Relaxed crystal structures

Ni13Pd2 (P-1), relaxed in r2SCAN:
{"group": "P-1", "cell": {"a": 6.049, "b": 6.072, "c": 6.079, "alpha": 116.64, "beta": 117.03, "gamma": 91.41}, "sites": [["Ni", "1a", 0, 0, 0], ["Ni", "2i", 0.0694, 0.7129, 0.1963], ["Ni", "2i", 0.1174, 0.1511, 0.491], ["Ni", "2i", 0.2749, 0.4239, 0.3622], ["Ni", "2i", 0.3195, 0.1424, 0.9317], ["Ni", "2i", 0.4523, 0.605, 0.1903], ["Ni", "2i", 0.4894, 0.0771, 0.3471], ["Pd", "2i", 0.199, 0.6594, 0.7779]]}

Ni6PdSi (P4/mmm), relaxed in r2SCAN:
{"group": "P4/mmm", "cell": {"a": 3.574, "c": 6.938}, "sites": [["Si", "1a", 0, 0, 0], ["Pd", "1b", 0, 0, 0.5], ["Ni", "1c", 0.5, 0.5, 0], ["Ni", "1d", 0.5, 0.5, 0.5], ["Ni", "4i", 0, 0.5, 0.2347]]}

Ni3PdB2 (Fmm2), relaxed in r2SCAN:
{"group": "Fmm2", "cell": {"a": 4.391, "b": 7.206, "c": 7.115}, "sites": [["Pd", "4a", 0, 0, 0.172], ["Ni", "4a", 0, 0, 0.8305], ["Ni", "8c", 0, 0.3281, 0.0078], ["B", "8b", 0.25, 0.25, 0.2655]]}

Ni4IrPd3 (P4/mmm), relaxed in r2SCAN:
{"group": "P4/mmm", "cell": {"a": 5.378, "c": 3.557}, "sites": [["Ir", "1a", 0, 0, 0], ["Pd", "1c", 0.5, 0.5, 0], ["Pd", "2f", 0, 0.5, 0], ["Ni", "4k", 0.2417, 0.2417, 0.5]]}

Ni12Pd4B (Im-3m), relaxed in r2SCAN:
{"group": "Im-3m", "cell": {"a": 7.291}, "sites": [["B", "2a", 0, 0, 0], ["Ni", "12e", 0.2663, 0, 0], ["Ni", "12d", 0.25, 0, 0.5], ["Pd", "8c", 0.25, 0.25, 0.25]]}

Ni14Pd2B (I4/mmm), relaxed in r2SCAN:
{"group": "I4/mmm", "cell": {"a": 7.2, "c": 7.187}, "sites": [["B", "2a", 0, 0, 0], ["Ni", "4e", 0, 0, 0.2659], ["Ni", "8i", 0.2597, 0, 0], ["Ni", "8j", 0.2573, 0.5, 0], ["Ni", "8f", 0.25, 0.25, 0.25], ["Pd", "4d", 0, 0.5, 0.25]]}

Ni10Pd6B (Im-3m), relaxed in r2SCAN:
{"group": "Im-3m", "cell": {"a": 7.448}, "sites": [["B", "2a", 0, 0, 0], ["Ni", "12e", 0.2544, 0, 0], ["Pd", "12d", 0.25, 0, 0.5], ["Ni", "8c", 0.25, 0.25, 0.25]]}

Ni21Pd7B (R-3), relaxed in r2SCAN:
{"group": "R-3", "cell": {"a": 13.588, "c": 6.296}, "sites": [["B", "3a", 0, 0, 0], ["Ni", "18f", 0.1277, 0.1025, 0.1767], ["Ni", "18f", 0.3547, 0.2842, 0.4959], ["Ni", "18f", 0.595, 0.4772, 0.8334], ["Ni", "9d", 0.5, 0, 0.5], ["Pd", "3b", 0, 0, 0.5], ["Pd", "18f", 0.2383, 0.1911, 0.8304]]}

Ni13Pd3B (R-3m), relaxed in r2SCAN:
{"group": "R-3m", "cell": {"a": 10.2, "c": 6.317}, "sites": [["B", "3a", 0, 0, 0], ["Ni", "18h", 0.0876, 0.9124, 0.1824], ["Ni", "18g", 0.2457, 0, 0.5], ["Ni", "3b", 0, 0, 0.5], ["Pd", "9d", 0.5, 0, 0.5]]}

Ni12Pd4B (Cmcm), relaxed in r2SCAN:
{"group": "Cmcm", "cell": {"a": 2.619, "b": 8.454, "c": 35.136}, "sites": [["Ni", "4a", 0, 0, 0], ["Ni", "8f", 0, 0.2779, 0.029], ["Pd", "8f", 0, 0.5503, 0.0614], ["Ni", "8f", 0, 0.8226, 0.0931], ["Ni", "8f", 0, 0.1006, 0.1228], ["Ni", "8f", 0, 0.3771, 0.1508], ["Pd", "8f", 0, 0.6517, 0.1838], ["Ni", "8f", 0, 0.9204, 0.2149], ["Ni", "4c", 0, 0.2017, 0.25], ["B", "4c", 0, 0.521, 0.25]]}
